Relaxed structures: F-43m InAs(111)A on Fm-3m PbF2(111)

4 cells of InAs(111)A on 4 of PbF2(111), with [1-10] along [10-1]; the film is strained by −3.2% and −3.2% in the plane and +2.2% along its normal. The learned potential PET-MAD placed the film on the substrate, for up to three pairs of terminations. DFT then relaxed up to 6 Å on each side of the interface, with the rest of the substrate held and the rest of the film rigid, and the same atoms of each slab alone.

The interface (28 As, 48 F, 28 In and 24 Pb atoms), relaxed in r2SCAN+rVV10:
128
Lattice="8.335 0 0 -4.1675 7.2183 0 0 0 57.6" pbc="T T F"
F -0.001 0.006 6.713
F 4.166 0.006 6.713
F -2.085 3.616 6.713
F 2.083 3.616 6.713
Pb 2.077 1.208 7.376
Pb 6.245 1.208 7.376
Pb -0.007 4.817 7.376
Pb 4.161 4.817 7.376
F -0.001 2.412 8.302
F 4.167 2.412 8.302
F -2.085 6.021 8.302
F 2.083 6.021 8.302
F 2.085 1.206 9.837
F 6.253 1.206 9.837
F 0.001 4.815 9.837
F 4.169 4.815 9.837
Pb -0.003 2.409 10.763
Pb 4.164 2.409 10.763
Pb -2.087 6.019 10.763
Pb 2.08 6.019 10.763
F 0 0 11.633
F 4.168 0 11.633
F -2.084 3.609 11.633
F 2.084 3.609 11.633
F 0 2.406 13.334
F 4.168 2.406 13.334
F -2.084 6.015 13.334
F 2.084 6.015 13.334
Pb 0 0 14.185
Pb 4.168 0 14.185
Pb -2.084 3.609 14.185
Pb 2.084 3.609 14.185
F 2.084 1.203 15.035
F 6.251 1.203 15.035
F 0 4.812 15.035
F 4.168 4.812 15.035
F 0 0 16.737
F 4.168 0 16.737
F -2.084 3.609 16.737
F 2.084 3.609 16.737
Pb 2.084 1.203 17.587
Pb 6.251 1.203 17.587
Pb 0 4.812 17.587
Pb 4.168 4.812 17.587
F 0 2.406 18.438
F 4.168 2.406 18.438
F -2.084 6.015 18.438
F 2.084 6.015 18.438
F 2.084 1.203 20.14
F 6.251 1.203 20.14
F 0 4.812 20.14
F 4.168 4.812 20.14
Pb -0.003 2.408 20.995
Pb 4.168 2.409 20.994
Pb -2.086 6.01 20.996
Pb 2.084 6.015 21.015
F 0.013 0.009 21.878
F 4.153 0.008 21.872
F 2.082 3.594 21.876
F 6.249 3.605 21.864
F -0.075 2.445 23.52
F 4.251 2.452 23.514
F -2.083 5.928 23.519
F 2.085 6.011 23.475
Pb 0.029 0.012 24.368
Pb 4.135 0.021 24.359
Pb -2.078 3.608 24.386
Pb 2.087 3.57 24.367
F 2.079 1.199 24.588
F 6.247 1.188 25.209
F 0.011 4.823 25.211
F 4.163 4.812 25.214
In 6.231 0.988 27.499
In 0.174 4.934 27.5
In 4.038 4.884 27.502
As 0.349 0.183 27.72
As 3.749 0.239 27.705
As 2.097 3.211 27.718
As -2.052 3.588 27.828
In 4.126 0.02 30.348
In 0.011 0 30.361
In 2.085 3.592 30.36
In -2.073 3.599 30.468
As 2.062 6.022 31.313
As 0.02 2.39 31.372
As 4.156 2.404 31.371
As -2.091 6.02 31.372
In 0.007 2.396 33.98
In 4.174 2.396 33.98
In -2.077 6.005 33.98
In 2.09 6.005 33.98
As 2.091 1.193 34.943
As 6.258 1.193 34.943
As 0.007 4.802 34.943
As 4.174 4.802 34.943
In 2.09 1.193 37.571
In 6.258 1.193 37.571
In 0.007 4.802 37.571
In 4.174 4.802 37.571
As -2.077 3.599 38.535
As 2.091 3.599 38.535
As -4.161 7.209 38.535
As 0.007 7.209 38.535
In -2.077 3.599 41.163
In 2.09 3.599 41.163
In -4.161 7.208 41.163
In 0.007 7.208 41.163
As 0.007 2.396 42.127
As 4.174 2.396 42.127
As -2.077 6.005 42.127
As 2.091 6.005 42.127
In 0.007 2.396 44.755
In 4.174 2.396 44.755
In -2.077 6.005 44.755
In 2.09 6.005 44.755
As 0.008 4.802 45.46
As 2.09 1.193 45.782
As 6.26 1.193 45.781
As 4.175 4.802 45.783
In 0.017 4.801 47.948
In 1.962 1.117 48.476
In 6.383 1.11 48.478
In 4.178 4.939 48.478
As -1.988 3.64 49.278
As 2.012 3.641 49.288
As 0.003 7.107 49.285
As -4.158 7.201 49.736
In 0.002 4.798 50.839

The strained slab of F-43m InAs(111)A alone (28 As and 28 In atoms), relaxed in r2SCAN+rVV10:
56
Lattice="8.335 0 0 -4.1675 7.2183 0 0 0 38.4" pbc="T T F"
In 6.235 0.975 7.595
In 0.186 4.933 7.595
In 4.01 4.897 7.596
As 0.348 0.176 7.678
As 3.764 0.228 7.67
As 2.1 3.21 7.676
As -2.065 3.593 7.739
In 4.137 0.013 10.332
In 2.083 3.59 10.336
In -4.159 7.217 10.338
In -2.079 3.601 10.414
As 2.068 6.016 11.315
As 0.011 2.393 11.352
As 4.157 2.403 11.351
As -2.091 6.018 11.351
In -0.007 2.397 13.964
In 4.161 2.397 13.964
In -2.091 6.007 13.964
In 2.077 6.007 13.964
As 2.077 1.195 14.928
As 6.245 1.195 14.928
As -0.007 4.804 14.928
As 4.161 4.804 14.928
In 2.077 1.194 17.556
In 6.244 1.194 17.556
In -0.007 4.803 17.556
In 4.161 4.803 17.556
As 2.077 3.601 18.52
As 6.245 3.601 18.52
As -0.007 7.21 18.52
As 4.161 7.21 18.52
In 2.077 3.6 21.148
In 6.244 3.6 21.148
In -0.007 7.21 21.148
In 4.161 7.21 21.148
As -0.007 2.398 22.111
As 4.161 2.398 22.111
As -2.09 6.007 22.111
As 2.077 6.007 22.111
In -0.007 2.397 24.74
In 4.161 2.397 24.74
In -2.091 6.007 24.74
In 2.077 6.007 24.74
As -0.006 4.804 25.445
As 2.076 1.194 25.767
As 6.246 1.194 25.766
As 4.162 4.803 25.768
In 0.004 4.803 27.933
In 1.949 1.118 28.461
In 6.369 1.111 28.463
In 4.164 4.941 28.463
As -2.001 3.641 29.263
As 1.998 3.642 29.273
As -0.01 7.109 29.27
As 4.164 7.203 29.721
In -0.011 4.8 30.824

The interface (28 As, 48 F, 28 In and 24 Pb atoms), relaxed in r2SCAN+rVV10:
128
Lattice="8.335 0 0 -4.1675 7.2183 0 0 0 60.48" pbc="T T F"
F -0.001 0.006 7.839
F 4.166 0.006 7.839
F -2.085 3.616 7.839
F 2.083 3.616 7.839
Pb 2.077 1.208 8.502
Pb 6.245 1.208 8.502
Pb -0.007 4.817 8.502
Pb 4.161 4.817 8.502
F -0.001 2.412 9.428
F 4.167 2.412 9.428
F -2.085 6.021 9.428
F 2.083 6.021 9.428
F 2.085 1.206 10.963
F 6.253 1.206 10.963
F 0.001 4.815 10.963
F 4.169 4.815 10.963
Pb -0.003 2.409 11.889
Pb 4.164 2.409 11.889
Pb -2.087 6.019 11.889
Pb 2.08 6.019 11.889
F 0 0 12.759
F 4.168 0 12.759
F -2.084 3.609 12.759
F 2.084 3.609 12.759
F 0 2.406 14.46
F 4.168 2.406 14.46
F -2.084 6.015 14.46
F 2.084 6.015 14.46
Pb 0 0 15.311
Pb 4.168 0 15.311
Pb -2.084 3.609 15.311
Pb 2.084 3.609 15.311
F 2.084 1.203 16.162
F 6.251 1.203 16.162
F 0 4.812 16.162
F 4.168 4.812 16.162
F 0 0 17.863
F 4.168 0 17.863
F -2.084 3.609 17.863
F 2.084 3.609 17.863
Pb 2.084 1.203 18.714
Pb 6.251 1.203 18.714
Pb 0 4.812 18.714
Pb 4.168 4.812 18.714
F 0 2.406 19.564
F 4.168 2.406 19.564
F -2.084 6.015 19.564
F 2.084 6.015 19.564
F 2.084 1.203 21.266
F 6.251 1.203 21.266
F 0 4.812 21.266
F 4.168 4.812 21.266
Pb -0.01 2.402 22.117
Pb 4.177 2.398 22.114
Pb -2.084 6.016 22.122
Pb 2.082 6.022 22.122
F -2.083 3.621 23.021
F 2.087 3.603 23.012
F -4.16 7.216 23.031
F -0.008 7.21 23.05
F -0.05 2.355 24.582
F 4.223 2.358 24.577
F -2.068 6.017 24.57
F 2.093 6.075 24.585
Pb 2.086 3.592 25.424
Pb 6.251 3.606 25.498
Pb -4.156 7.202 25.496
Pb 0.005 7.209 25.518
F 0.078 4.755 26.132
F 4.087 4.753 26.147
F 2.084 1.256 26.162
F 6.266 1.21 26.394
As -2.084 5.903 27.98
In -2.102 3.681 29.62
In -3.979 6.987 29.64
In -0.183 7.008 29.628
As 6.255 1.071 30.332
In 2.034 3.518 30.678
As 2.084 1.022 30.969
As 4.222 4.718 30.967
As -0.126 4.755 30.998
In 6.239 1.074 33.264
In 2.071 1.074 33.561
In -0.01 4.679 33.581
In 4.154 4.679 33.561
As -0.012 2.275 34.463
As 4.156 2.275 34.463
As -2.096 5.884 34.463
As 2.072 5.884 34.463
In -0.012 2.275 37.092
In 4.156 2.275 37.092
In -2.095 5.884 37.092
In 2.072 5.884 37.092
As 2.072 3.478 38.055
As 6.239 3.478 38.055
As -0.012 7.087 38.055
As 4.156 7.087 38.055
In 2.072 3.478 40.684
In 6.239 3.478 40.684
In -0.012 7.087 40.684
In 4.156 7.087 40.684
As 2.072 1.072 41.647
As 6.239 1.072 41.647
As -0.012 4.681 41.647
As 4.156 4.681 41.647
In 2.072 1.072 44.275
In 6.239 1.072 44.275
In -0.012 4.681 44.275
In 4.156 4.681 44.275
As -0.012 2.275 45.239
As 4.156 2.275 45.239
As -2.096 5.884 45.239
As 2.072 5.884 45.239
In 0.004 2.279 47.867
In 4.151 2.276 47.866
In -2.095 5.881 47.866
In 2.076 5.87 47.867
As 2.079 3.476 48.808
As 6.244 3.455 48.841
As 0.008 7.093 48.841
As 4.142 7.097 48.845
In 2.075 3.48 51.429
In -2.092 3.897 51.436
In -3.814 6.877 51.442
In -0.362 6.882 51.442
As 2.077 1.153 52.67
As 0.059 4.64 52.669
As 4.092 4.639 52.669

The strained slab of F-43m InAs(111)A alone (28 As and 28 In atoms), relaxed in r2SCAN+rVV10:
56
Lattice="8.335 0 0 -4.1675 7.2183 0 0 0 38.4" pbc="T T F"
As 6.243 1.051 6.787
In 4.489 0.044 8.657
In 7.99 0.043 8.659
In 6.244 3.076 8.655
In 2.07 3.466 9.344
As 2.076 0.905 9.55
As -0.15 4.745 9.547
As 4.293 4.736 9.549
As 6.243 1.054 10.287
In 2.065 1.035 12.296
In -0.046 4.689 12.298
In 4.174 4.688 12.296
In 6.232 1.065 12.746
As -0.019 2.267 13.37
As 4.149 2.267 13.37
As -2.102 5.876 13.37
As 2.065 5.876 13.37
In -0.019 2.267 15.998
In 4.149 2.267 15.998
In -2.102 5.876 15.998
In 2.065 5.876 15.998
As 2.065 3.47 16.962
As 6.232 3.47 16.962
As -0.019 7.079 16.962
As 4.149 7.079 16.962
In 2.065 3.47 19.59
In 6.233 3.47 19.59
In -0.019 7.079 19.59
In 4.149 7.079 19.59
As 2.065 1.064 20.553
As 6.232 1.064 20.553
As -0.019 4.673 20.553
As 4.149 4.673 20.553
In 2.065 1.064 23.182
In 6.233 1.064 23.182
In -0.019 4.673 23.182
In 4.149 4.673 23.182
As -0.019 2.267 24.145
As 4.149 2.267 24.145
As -2.102 5.876 24.145
As 2.065 5.876 24.145
In -0.003 2.271 26.774
In 4.144 2.268 26.773
In -2.101 5.873 26.773
In 2.07 5.862 26.773
As 6.238 3.448 27.747
As 2.073 3.468 27.715
As 0.001 7.085 27.748
As 4.135 7.089 27.752
In 2.068 3.472 30.336
In -2.099 3.89 30.342
In -3.82 6.87 30.349
In -0.369 6.874 30.348
As 2.071 1.146 31.577
As 0.052 4.632 31.576
As 4.085 4.632 31.576
